Relaxed point defects in Mo3GaB3 (Cmcm)

Each is one defect in a periodic cell, named by the atoms that it adds and removes. Nearby atoms may have rearranged, and its site needn't be the most stable one. Unless it was free, the lattice is the bulk crystal's, which may come from another functional.

One Ga vacancy (B54Ga17Mo54), relaxed in r2SCAN:
125
Lattice="0 0 9.3164 -9.5132 0 0 23.7829 -15.4238 0" pbc="T T T"
B 14.27 -14.91 0.776
B 17.442 -14.913 0.776
B 20.61 -14.913 0.776
Mo 11.092 -12.428 0.776
Mo 14.27 -12.432 0.776
Mo 17.448 -12.428 0.776
B 9.513 -10.657 0.776
B 12.68 -10.74 0.776
B 15.859 -10.74 0.776
Ga 6.378 -8.427 0.776
Ga 12.648 -8.427 0.776
Mo 0 -5.352 0.776
Mo 3.17 -5.442 0.776
Mo 6.343 -5.442 0.776
B -1.601 -3.696 0.776
B 1.601 -3.696 0.776
B 4.757 -3.729 0.776
Mo -4.757 -1.219 0.776
Mo -1.588 -1.213 0.776
Mo 1.588 -1.213 0.776
Ga 8.079 -7.101 2.17
Ga 10.947 -7.101 2.17
Mo 12.683 -14.201 2.331
Mo 15.856 -14.201 2.331
Mo 19.026 -14.204 2.333
B 9.513 -11.686 2.32
B 12.68 -11.693 2.331
B 15.86 -11.693 2.331
Mo 7.928 -9.993 2.329
Mo 11.098 -9.993 2.329
Mo 14.27 -9.966 2.326
Ga 4.757 -7.035 2.298
B -1.588 -4.688 2.329
B 1.588 -4.688 2.329
B 4.757 -4.702 2.328
Mo -3.175 -2.995 2.335
Mo 0 -2.975 2.341
Mo 3.175 -2.995 2.335
B -6.34 -0.508 2.33
B -3.173 -0.508 2.33
B 0 -0.502 2.331
Ga 6.374 -8.37 3.848
Ga 9.513 -8.418 3.833
Ga 12.652 -8.37 3.848
B 14.27 -14.912 3.883
B 17.441 -14.916 3.883
B 20.611 -14.916 3.883
Mo 11.099 -12.429 3.888
Mo 14.27 -12.418 3.882
Mo 17.441 -12.429 3.888
B 9.513 -10.734 3.878
B 12.682 -10.719 3.881
B 15.857 -10.719 3.881
Mo 0 -5.453 3.871
Mo 3.16 -5.481 3.866
Mo 6.353 -5.481 3.866
B 4.757 -3.759 3.885
B -1.587 -3.74 3.882
B 1.587 -3.74 3.882
Mo -4.757 -1.223 3.888
Mo -1.588 -1.221 3.886
Mo 1.588 -1.221 3.886
Mo 12.683 -14.197 5.435
Mo 15.856 -14.197 5.435
Mo 19.026 -14.202 5.435
B 9.513 -11.683 5.435
B 12.685 -11.675 5.435
B 15.855 -11.675 5.435
Mo 7.929 -9.954 5.435
Mo 11.097 -9.954 5.435
Mo 14.27 -9.945 5.435
Ga 1.553 -7.04 5.435
Ga 4.757 -7.05 5.435
Ga 7.961 -7.04 5.435
B -1.583 -4.71 5.435
B 1.583 -4.71 5.435
B 4.757 -4.723 5.435
Mo -3.174 -3.012 5.435
Mo 0 -3.001 5.435
Mo 3.174 -3.012 5.435
B -6.342 -0.511 5.435
B -3.171 -0.511 5.435
B 0 -0.505 5.435
B 14.27 -14.912 6.987
B 17.441 -14.916 6.986
B 20.611 -14.916 6.986
Mo 11.099 -12.429 6.981
Mo 14.27 -12.418 6.987
Mo 17.441 -12.429 6.981
B 9.513 -10.734 6.991
B 12.682 -10.719 6.988
B 15.857 -10.719 6.988
Ga 6.374 -8.37 7.021
Ga 9.513 -8.418 7.036
Ga 12.652 -8.37 7.021
Mo 0 -5.453 6.998
Mo 3.16 -5.481 7.003
Mo 6.353 -5.481 7.003
B 4.757 -3.759 6.984
B -1.587 -3.74 6.988
B 1.587 -3.74 6.988
Mo -4.757 -1.223 6.981
Mo -1.588 -1.221 6.983
Mo 1.588 -1.221 6.983
Mo 12.683 -14.201 8.538
Mo 15.856 -14.201 8.538
Mo 19.026 -14.204 8.536
B 9.513 -11.686 8.549
B 12.68 -11.693 8.538
B 15.86 -11.693 8.538
Mo 7.928 -9.993 8.54
Mo 11.098 -9.993 8.54
Mo 14.27 -9.966 8.543
B -1.588 -4.688 8.54
B 1.588 -4.688 8.54
B 4.757 -4.702 8.541
Mo -3.175 -2.995 8.534
Mo 0 -2.975 8.528
Mo 3.175 -2.995 8.534
B -6.34 -0.508 8.539
B -3.173 -0.508 8.539
B 0 -0.502 8.538
Ga 4.757 -7.035 8.571
Ga 8.079 -7.101 8.699
Ga 10.947 -7.101 8.699
